Relaxed structures: P-6m2 NbN(10-11) on I41/amd TaBO4(100)

6 cells of NbN(10-11) on 2 of TaBO4(100), with [4-51-3] along [01-1]; the film is strained by +0.7% and −0.6% in the plane and +0.0% along its normal. The learned potential PET-MAD placed the film on the substrate, for up to three pairs of terminations. DFT then relaxed up to 6 Å on each side of the interface, with the rest of the substrate held and the rest of the film rigid, and the same atoms of each slab alone.

The strained slab of P-6m2 NbN(10-11) alone (42 N and 42 Nb atoms), relaxed in r2SCAN+rVV10:
84
Lattice="5.4864 6.2031 0 -5.4864 6.2031 0 0 0 25.6" pbc="T T F"
Nb -1.862 3.961 6.963
Nb 0.881 4.995 6.963
Nb 3.624 6.029 6.963
Nb -4.605 7.062 6.963
Nb -1.862 8.096 6.963
Nb 0.881 9.13 6.963
N 0.112 2.889 7.293
N 2.855 3.922 7.293
N -2.632 5.99 7.293
N 0.112 7.024 7.293
N 2.855 8.058 7.293
N 0.112 11.159 7.293
Nb -1.096 1.937 8.827
Nb 1.648 2.971 8.827
Nb -3.839 5.038 8.827
Nb -1.096 6.072 8.827
Nb 1.648 7.106 8.827
Nb -1.096 10.208 8.827
N -1.878 4.001 9.122
N 0.865 5.035 9.122
N 3.609 6.069 9.122
N -4.621 7.102 9.122
N -1.878 8.136 9.122
N 0.865 9.17 9.122
Nb -0.335 4.066 10.744
Nb 2.408 5.099 10.744
Nb 5.151 6.133 10.744
Nb -3.079 7.167 10.744
Nb -0.335 8.201 10.744
Nb 2.408 9.235 10.744
N -1.121 2.002 11.055
N 1.622 3.036 11.055
N -3.865 5.104 11.055
N -1.121 6.137 11.055
N 1.622 7.171 11.055
N -1.121 10.273 11.055
Nb 0.43 2.047 12.648
Nb -2.313 5.149 12.648
Nb 0.43 6.183 12.648
Nb 3.173 7.217 12.648
Nb -2.313 9.284 12.648
Nb 0.43 10.318 12.648
N -0.357 4.123 12.966
N 2.386 5.157 12.966
N 5.13 6.191 12.966
N -3.1 7.224 12.966
N -0.357 8.258 12.966
N 2.386 9.292 12.966
Nb -1.547 3.127 14.555
Nb 1.196 4.161 14.555
Nb 3.939 5.195 14.555
Nb -4.29 6.229 14.555
Nb -1.547 7.263 14.555
Nb 1.196 8.297 14.555
N 0.407 2.108 14.867
N -2.336 5.21 14.867
N 0.407 6.243 14.867
N 3.15 7.277 14.867
N -2.336 9.345 14.867
N 0.407 10.379 14.867
Nb -0.785 1.119 16.48
Nb -3.528 4.22 16.48
Nb -0.785 5.254 16.48
Nb 1.959 6.288 16.48
Nb -3.528 8.355 16.48
Nb -0.785 9.389 16.48
N -1.568 3.182 16.778
N 1.175 4.216 16.778
N 3.918 5.25 16.778
N -4.311 6.284 16.778
N -1.568 7.318 16.778
N 1.175 8.351 16.778
Nb 0.003 3.184 18.356
Nb 2.746 4.218 18.356
Nb -2.74 6.285 18.356
Nb 0.003 7.319 18.356
Nb 2.746 8.353 18.356
Nb 0.003 11.455 18.356
N -0.843 1.274 18.602
N 1.9 2.308 18.602
N -3.586 4.375 18.602
N -0.843 5.409 18.602
N 1.9 6.443 18.602
N -0.843 9.545 18.602
